Relaxed surfaces of WO3 (P4/nmm)

Miller indices refer to the conventional cell with roughly a = 5.3 Å, c = 3.9 Å. A slab's termination, or an adsorbate's site, needn't be the most stable one. Unless it was free, the lattice is the bulk crystal's, which may come from another functional.

A (001) slab with CO added as an adsorbate (1 C, 37 O and 12 W atoms), relaxed in r2SCAN with the first 28 atoms held:
50
Lattice="5.3 5.3 0 -5.3 5.3 0 0 0 26.7166" pbc="T T F"
O -1.325 3.975 6.007
O 3.975 3.975 6.007
W -1.325 3.975 7.689
W 3.975 3.975 7.689
O 0.023 0.023 7.992
O 0.023 2.627 7.992
O 2.627 2.627 7.992
O -2.673 5.323 7.992
O 0.023 5.323 7.992
O 2.627 5.323 7.992
O 0.023 7.927 7.992
O 2.627 7.927 7.992
W 1.325 1.325 8.421
W 1.325 6.625 8.421
O 1.325 1.325 10.141
O -1.325 3.975 10.063
O 3.975 3.975 10.063
O 1.325 6.625 10.141
W -1.325 3.975 11.792
W 3.975 3.975 11.792
O 0 0 12.108
O -2.65 2.65 12.108
O 0 2.65 12.108
O 2.65 2.65 12.108
O -2.65 5.3 12.108
O 0 5.3 12.108
O 2.65 5.3 12.108
O 0 7.95 12.108
W 1.326 1.325 12.42
W 1.326 6.625 12.42
O -1.332 3.975 14.06
O 3.962 3.973 14.088
O -3.971 6.623 14.15
O 1.329 6.627 14.15
W -1.292 3.975 15.779
W -1.298 9.271 15.816
O -2.664 2.699 16.239
O -0.066 2.652 16.191
O 2.618 2.68 16.191
O -2.647 5.268 16.24
O -0.049 5.281 16.191
O 2.636 5.287 16.19
O 5.267 5.295 16.152
O -0.049 7.937 16.154
W -3.941 6.617 16.497
W 1.363 6.631 16.498
O 1.3 1.326 18.187
O 1.305 6.621 18.188
C 3.952 3.982 18.366
O 3.894 3.995 19.484

A (001) slab with CO added as an adsorbate (1 C, 37 O and 12 W atoms), relaxed in r2SCAN with the first 28 atoms held:
50
Lattice="5.3 5.3 0 -5.3 5.3 0 0 0 26.7166" pbc="T T F"
O -1.325 3.975 6.007
O 3.975 3.975 6.007
W -1.325 3.975 7.689
W 3.975 3.975 7.689
O 0.023 0.023 7.992
O 0.023 2.627 7.992
O 2.627 2.627 7.992
O -2.673 5.323 7.992
O 0.023 5.323 7.992
O 2.627 5.323 7.992
O 0.023 7.927 7.992
O 2.627 7.927 7.992
W 1.325 1.325 8.421
W 1.325 6.625 8.421
O 1.325 1.325 10.141
O -1.325 3.975 10.063
O 3.975 3.975 10.063
O 1.325 6.625 10.141
W -1.325 3.975 11.792
W 3.975 3.975 11.792
O 0 0 12.108
O -2.65 2.65 12.108
O 0 2.65 12.108
O 2.65 2.65 12.108
O -2.65 5.3 12.108
O 0 5.3 12.108
O 2.65 5.3 12.108
O 0 7.95 12.108
W 1.325 1.325 12.423
W 1.324 6.625 12.423
O -1.325 3.957 14.068
O 3.978 3.996 14.085
O -3.966 6.624 14.152
O 1.314 6.626 14.152
W -1.325 3.919 15.787
W 3.974 4.026 15.804
O -2.64 2.674 16.203
O -0.013 2.671 16.202
O 2.674 2.682 16.207
O -2.611 5.274 16.238
O -0.038 5.273 16.237
O 2.658 5.299 16.185
O 5.292 5.297 16.191
O -0.028 7.98 16.214
W -3.915 6.62 16.514
W 1.265 6.621 16.514
O -3.954 6.633 18.2
O 1.309 6.626 18.2
O 3.949 4.011 18.551
C 3.887 3.995 19.679

A (001) slab with CO added as an adsorbate (1 C, 37 O and 12 W atoms), relaxed in r2SCAN with the first 28 atoms held:
50
Lattice="5.3 5.3 0 -5.3 5.3 0 0 0 26.7166" pbc="T T F"
O -1.325 3.975 6.007
O 3.975 3.975 6.007
W -1.325 3.975 7.689
W 3.975 3.975 7.689
O 0.023 0.023 7.992
O 0.023 2.627 7.992
O 2.627 2.627 7.992
O -2.673 5.323 7.992
O 0.023 5.323 7.992
O 2.627 5.323 7.992
O 0.023 7.927 7.992
O 2.627 7.927 7.992
W 1.325 1.325 8.421
W 1.325 6.625 8.421
O 1.325 1.325 10.141
O -1.325 3.975 10.063
O 3.975 3.975 10.063
O 1.325 6.625 10.141
W -1.325 3.975 11.792
W 3.975 3.975 11.792
O 0 0 12.108
O -2.65 2.65 12.108
O 0 2.65 12.108
O 2.65 2.65 12.108
O -2.65 5.3 12.108
O 0 5.3 12.108
O 2.65 5.3 12.108
O 0 7.95 12.108
W 1.325 6.625 12.182
W 1.325 1.325 12.435
O -1.325 3.974 14.08
O 3.972 3.977 14.107
O 1.329 6.624 14.134
O 1.325 1.325 14.172
W -1.322 3.973 15.798
W 3.976 3.975 15.824
W 1.321 6.632 15.905
O 0.011 5.301 16.147
O 2.647 5.303 16.248
O 0.011 7.942 16.227
O 2.653 7.939 16.153
O -0.036 2.689 16.306
O -2.608 5.258 16.303
O -2.612 7.981 16.292
O -0.031 10.564 16.29
W -3.971 6.622 16.577
O 1.324 1.326 18.266
O 1.395 6.551 18.38
C 2.153 5.813 18.885
O 2.888 5.099 19.409

A (001) slab (36 O and 12 W atoms), relaxed in r2SCAN with the first 28 atoms held:
48
Lattice="5.3 5.3 0 -5.3 5.3 0 0 0 26.7166" pbc="T T F"
O -1.325 3.975 6.007
O 3.975 3.975 6.007
W -1.325 3.975 7.689
W 3.975 3.975 7.689
O 0.023 0.023 7.992
O 0.023 2.627 7.992
O 2.627 2.627 7.992
O -2.673 5.323 7.992
O 0.023 5.323 7.992
O 2.627 5.323 7.992
O 0.023 7.927 7.992
O 2.627 7.927 7.992
W 1.325 1.325 8.421
W 1.325 6.625 8.421
O 1.325 1.325 10.141
O -1.325 3.975 10.063
O 3.975 3.975 10.063
O 1.325 6.625 10.141
W -1.325 3.975 11.792
W 3.975 3.975 11.792
O 0 0 12.108
O -2.65 2.65 12.108
O 0 2.65 12.108
O 2.65 2.65 12.108
O -2.65 5.3 12.108
O 0 5.3 12.108
O 2.65 5.3 12.108
O 0 7.95 12.108
W 1.325 1.325 12.424
W 1.325 6.625 12.424
O -1.34 3.979 14.072
O 3.967 3.972 14.071
O 1.326 1.326 14.154
O 1.327 6.625 14.154
W -1.312 3.983 15.792
W -1.301 9.271 15.791
O -2.663 2.685 16.243
O -0.064 2.66 16.201
O 2.636 2.686 16.242
O -2.664 5.267 16.239
O -0.058 5.287 16.201
O 2.64 5.263 16.241
O 5.241 5.287 16.202
O -0.06 7.957 16.203
W -3.955 6.634 16.524
W 1.358 6.622 16.525
O 1.294 1.33 18.206
O 1.303 6.62 18.207

A (001) slab (36 O and 12 W atoms), relaxed in HSE06+D4 with the first 28 atoms held:
48
Lattice="5.3 5.3 0 -5.3 5.3 0 0 0 26.7166" pbc="T T F"
O -1.325 3.975 6.007
O 3.975 3.975 6.007
W -1.325 3.975 7.689
W 3.975 3.975 7.689
O 0.023 0.023 7.992
O 0.023 2.627 7.992
O 2.627 2.627 7.992
O -2.673 5.323 7.992
O 0.023 5.323 7.992
O 2.627 5.323 7.992
O 0.023 7.927 7.992
O 2.627 7.927 7.992
W 1.325 1.325 8.421
W 1.325 6.625 8.421
O 1.325 1.325 10.141
O -1.325 3.975 10.063
O 3.975 3.975 10.063
O 1.325 6.625 10.141
W -1.325 3.975 11.792
W 3.975 3.975 11.792
O 0 0 12.108
O -2.65 2.65 12.108
O 0 2.65 12.108
O 2.65 2.65 12.108
O -2.65 5.3 12.108
O 0 5.3 12.108
O 2.65 5.3 12.108
O 0 7.95 12.108
W 1.325 1.325 12.405
W 1.325 6.625 12.405
O -1.325 3.975 14.048
O 3.975 3.975 14.048
O 1.325 1.325 14.123
O 1.325 6.625 14.123
W -1.325 3.975 15.757
W 3.975 3.975 15.757
O -2.626 2.674 16.174
O -0.024 2.674 16.174
O 2.674 2.674 16.174
O -2.626 5.276 16.174
O -0.024 5.276 16.174
O 2.674 5.276 16.174
O 5.276 5.276 16.174
O -0.024 7.974 16.174
W 1.325 1.325 16.463
W 1.325 6.625 16.463
O 1.325 1.325 18.135
O 1.325 6.625 18.135

A (001) slab with CO added as an adsorbate (1 C, 37 O and 12 W atoms), relaxed in HSE06+D4 with the first 28 atoms held:
50
Lattice="5.3 5.3 0 -5.3 5.3 0 0 0 26.7166" pbc="T T F"
O -1.325 3.975 6.007
O 3.975 3.975 6.007
W -1.325 3.975 7.689
W 3.975 3.975 7.689
O 0.023 0.023 7.992
O 0.023 2.627 7.992
O 2.627 2.627 7.992
O -2.673 5.323 7.992
O 0.023 5.323 7.992
O 2.627 5.323 7.992
O 0.023 7.927 7.992
O 2.627 7.927 7.992
W 1.325 1.325 8.421
W 1.325 6.625 8.421
O 1.325 1.325 10.141
O -1.325 3.975 10.063
O 3.975 3.975 10.063
O 1.325 6.625 10.141
W -1.325 3.975 11.792
W 3.975 3.975 11.792
O 0 0 12.108
O -2.65 2.65 12.108
O 0 2.65 12.108
O 2.65 2.65 12.108
O -2.65 5.3 12.108
O 0 5.3 12.108
O 2.65 5.3 12.108
O 0 7.95 12.108
W 1.325 1.325 12.401
W 1.326 6.625 12.401
O -1.322 3.975 14.029
O 3.967 3.977 14.055
O -3.974 6.622 14.12
O 1.328 6.627 14.12
W -1.266 3.974 15.738
W -1.266 9.275 15.771
O -0.08 2.65 16.137
O 2.609 2.683 16.142
O -0.075 5.294 16.137
O 2.614 5.271 16.147
O 5.243 5.309 16.097
O -0.062 7.935 16.092
O -2.673 2.703 16.193
O -2.668 5.252 16.193
W -3.906 6.618 16.435
W 1.394 6.632 16.435
O 1.309 1.33 18.113
O 1.305 6.623 18.113
C 3.961 3.968 18.322
O 3.896 3.954 19.435

A (111) slab (48 O and 16 W atoms), relaxed in r2SCAN with the first 24 atoms held:
64
Lattice="7.4953 0 0 0 10.9194 0 0 0 25.6413" pbc="T T F"
O 3.748 3.021 11.435
O 0 8.48 11.435
O 0 0.315 11.458
O 3.748 0.315 11.458
O 0 3.068 11.481
O 0 5.774 11.458
O 3.748 5.774 11.458
O 3.748 8.528 11.481
W 3.748 4.285 12.629
W 0 9.745 12.629
O 1.874 4.488 12.821
O 5.622 4.488 12.821
O 1.874 9.948 12.821
O 5.622 9.948 12.821
W 0 4.691 13.012
W 3.748 10.151 13.012
O 0 0.448 14.161
O 3.748 0.496 14.206
O 0 3.202 14.183
O 3.748 3.202 14.183
O 3.748 5.908 14.161
O 0 5.956 14.206
O 0 8.662 14.183
O 3.748 8.662 14.183
O 5.475 4.327 6.703
O 5.768 9.787 6.703
W 5.493 4.304 8.385
W 5.75 9.764 8.385
O 4.202 0.153 8.807
O 4.234 2.915 8.829
O 7.041 5.613 8.807
O 7.009 8.375 8.829
O 6.857 0.173 8.894
O 6.904 3.015 8.87
O 4.386 5.633 8.894
O 4.339 8.475 8.87
O 1.874 1.61 9.823
O 1.873 7.069 9.823
W 3.718 1.46 9.946
W 0.03 6.92 9.946
W 7.338 1.818 10.266
W 3.905 7.278 10.266
O 5.56 1.63 10.521
O 5.683 7.09 10.521
O 1.935 1.887 15.121
O 1.812 7.346 15.121
W 0.157 1.699 15.375
W 3.59 7.158 15.375
W 3.778 2.057 15.695
W 7.465 7.516 15.695
O 5.621 1.907 15.819
O 5.622 7.367 15.819
O 0.638 3.343 16.747
O 3.109 8.803 16.747
O 0.592 0.502 16.772
O 3.262 0.602 16.813
O 3.293 3.363 16.834
O 3.156 5.961 16.772
O 0.486 6.061 16.813
O 0.455 8.823 16.834
W 1.745 4.672 17.256
W 2.003 10.132 17.256
O 1.727 4.649 18.939
O 2.021 10.109 18.939

A (101) slab (24 O and 8 W atoms), relaxed in r2SCAN:
32
Lattice="5.3 0 0 0 6.6222 0 0 0 27.4504" pbc="T T F"
O 1.551 6.126 7.123
O 4.081 1.932 8.266
O 5.038 4.549 8.69
W 1.312 5.456 8.662
O 2.563 4.19 8.988
W 4.063 3.044 9.534
O 1.365 0.13 9.883
O 0.305 2.545 10.45
O 2.921 2.184 10.71
O 4.041 4.659 11.323
W 1.38 1.417 11.589
O 5.15 0.437 12.069
O 2.515 0.105 12.31
W 4.038 5.654 12.738
O 1.391 2.519 12.945
O 0.26 4.921 13.608
O 2.911 4.601 13.843
O 4.041 0.38 14.506
W 1.388 3.868 14.712
O 5.165 2.794 15.14
O 2.5 2.462 15.382
W 4.03 1.482 15.862
O 1.391 4.863 16.127
O 0.271 0.715 16.74
O 2.955 0.355 17
O 4.015 2.769 17.567
W 1.413 6.478 17.916
O 5.213 5.332 18.462
W 3.962 4.065 18.788
O 2.388 4.973 18.76
O 1.431 0.968 19.185
O 4.201 3.395 20.327

A (110) slab (36 O and 12 W atoms), relaxed in r2SCAN:
48
Lattice="7.9406 0 0 3.9703 7.4953 0 0 0 25.983" pbc="T T F"
O 3.935 7.302 7.171
O 3.92 3.777 7.422
O 7.927 1.978 8.825
O 7.99 5.566 8.827
W 11.681 7.458 8.841
O 9.887 7.444 9.023
O 6.05 7.477 9.024
O 4.071 1.762 9.146
W 4.258 3.787 9.088
O 6.05 3.784 9.096
O 1.974 3.724 9.253
W 8.164 3.744 9.316
O 4.016 5.661 9.346
W 7.78 7.475 9.384
O 8.057 0.239 10.998
O 7.911 3.725 11.069
O 7.837 7.35 11.118
O 3.968 3.617 11.17
W 4.196 7.493 12.738
O 3.878 5.69 12.852
O 5.931 0.034 12.952
O 7.904 1.917 13.023
W 3.65 3.748 12.992
O 5.919 3.748 12.992
W 7.656 3.748 12.992
O 9.832 3.748 12.992
O 7.904 5.579 12.96
O 5.931 7.462 13.031
O 3.878 1.806 13.131
W 4.196 0.002 13.245
O 3.968 3.878 14.813
O 7.837 0.145 14.865
O 7.911 3.771 14.914
O 8.057 7.257 14.985
W 7.78 0.021 16.599
O 4.016 1.834 16.637
W 8.164 3.751 16.667
O 9.915 3.771 16.73
O 4.071 5.733 16.837
W 4.258 3.709 16.895
O 6.05 3.711 16.887
O 6.05 0.019 16.959
O 1.947 0.051 16.96
W 3.741 0.038 17.142
O 7.99 1.929 17.157
O 7.927 5.517 17.158
O 3.92 3.718 18.561
O 3.935 0.193 18.812

A (112) slab (42 O and 14 W atoms), relaxed in r2SCAN with the first 18 atoms held:
56
Lattice="7.4953 0 0 0 8.482 0 0 0 27.0778" pbc="T T F"
O 0 0.405 11.785
O 3.748 0.405 11.785
W 0 7.101 12.415
O 3.748 2.975 12.633
O 0 3.006 12.691
O 1.874 7.231 12.662
O 5.622 7.231 12.662
W 3.748 7.362 12.908
O 0 5.575 13.539
O 3.748 5.575 13.539
W 3.748 3.789 14.17
O 1.874 3.92 14.416
O 5.622 3.92 14.416
O 0 8.145 14.387
O 3.748 8.176 14.445
W 0 4.05 14.662
O 0 2.264 15.293
O 3.748 2.264 15.293
O 1.751 0.539 6.83
O 7.416 4.491 7.338
O 0.539 6.999 8.363
W 1.729 8.462 8.42
O 3.166 7.074 8.57
W 0.121 5.186 8.859
O 5.533 5.606 8.961
O 1.952 4.949 9.089
O 3.295 1.077 9.218
O 0.626 1.067 9.313
W 3.79 5.573 9.461
O 3.935 3.691 9.955
O 7.306 3.684 10.005
O 5.645 1.854 10.718
W 3.836 1.972 10.677
O 0.016 6.27 10.883
W 0.117 2.196 11.135
O 1.927 2.303 11.073
O 3.765 6.227 11.053
W 0.117 0.473 15.943
O 1.927 0.366 16.004
O 3.765 4.923 16.025
O 0.016 4.881 16.194
W 3.836 0.697 16.401
O 5.645 0.815 16.359
O 3.935 7.46 17.122
O 7.306 7.467 17.073
W 3.79 5.578 17.617
O 0.626 1.602 17.764
O 3.295 1.592 17.86
O 1.952 6.202 17.989
O 5.533 5.545 18.117
W 0.121 5.965 18.219
O 3.166 4.077 18.507
W 1.729 2.689 18.658
O 0.539 4.152 18.715
O 7.416 6.66 19.739
O 1.751 2.13 20.248
